Relaxed structures from a DFT study of HCl adsorbed on Si(111), with one Cl on each top Si atom

They can include metastable forms and reference structures, such as a clean host or a free molecule. Learned potentials proposed many of the starting structures, and made any amorphous part.

A slab (Cl10H10Si54), relaxed in r2SCAN+rVV10 with the first 27 atoms held:
74
Lattice="11.531 0 0 -5.7655 9.9862 0 0 0 28" pbc="T T F"
H 1.921 1.11 5
H 5.765 1.11 5
H 9.609 1.11 5
H 0 4.439 5
H 3.843 4.439 5
H 7.687 4.439 5
H -1.922 7.767 5
H 1.921 7.767 5
H 5.765 7.767 5
Si 1.922 1.11 6.495
Si 5.766 1.11 6.495
Si 9.609 1.11 6.495
Si 0 4.438 6.495
Si 3.844 4.438 6.495
Si 7.687 4.438 6.495
Si -1.922 7.767 6.495
Si 1.922 7.767 6.495
Si 5.766 7.767 6.495
Si 0 0 7.28
Si 3.844 0 7.28
Si 7.687 0 7.28
Si -1.922 3.329 7.28
Si 1.922 3.329 7.28
Si 5.766 3.329 7.28
Si -3.844 6.657 7.28
Si 0 6.657 7.28
Si 3.844 6.657 7.28
Si 0 0 9.629
Si 3.844 -0.001 9.628
Si 7.687 0 9.628
Si -1.922 3.328 9.629
Si 1.922 3.328 9.629
Si 5.766 3.328 9.629
Si -3.843 6.657 9.629
Si 0 6.657 9.629
Si 3.844 6.657 9.628
Si 0 2.219 10.416
Si 3.844 2.218 10.414
Si 7.688 2.219 10.416
Si -1.921 5.547 10.416
Si 1.923 5.547 10.414
Si 5.766 5.547 10.414
Si -3.843 8.876 10.415
Si 0 8.876 10.414
Si 3.844 8.876 10.414
Si 0 2.219 12.772
Si 3.844 2.216 12.769
Si 7.688 2.219 12.772
Si -1.922 5.547 12.772
Si 1.921 5.546 12.77
Si 5.768 5.547 12.769
Si -3.842 8.877 12.77
Si -0.002 8.877 12.769
Si 3.845 8.878 12.769
Si 1.922 1.109 13.543
Si 5.767 1.109 13.543
Si 9.61 1.109 13.544
Si 0 4.437 13.544
Si 3.845 4.436 13.533
Si 7.689 4.437 13.544
Si -1.921 7.766 13.543
Si 1.922 7.767 13.534
Si 5.767 7.766 13.536
Cl 1.924 1.108 15.603
Cl 5.767 1.108 15.603
Cl 9.611 1.102 15.605
Cl 0.006 4.439 15.604
Cl 3.846 4.422 15.599
Cl 7.684 4.44 15.605
Cl -1.92 7.766 15.603
Cl 1.913 7.772 15.6
Cl 5.773 7.769 15.603
H 3.821 6.627 17.316
Cl 3.792 6.613 18.598
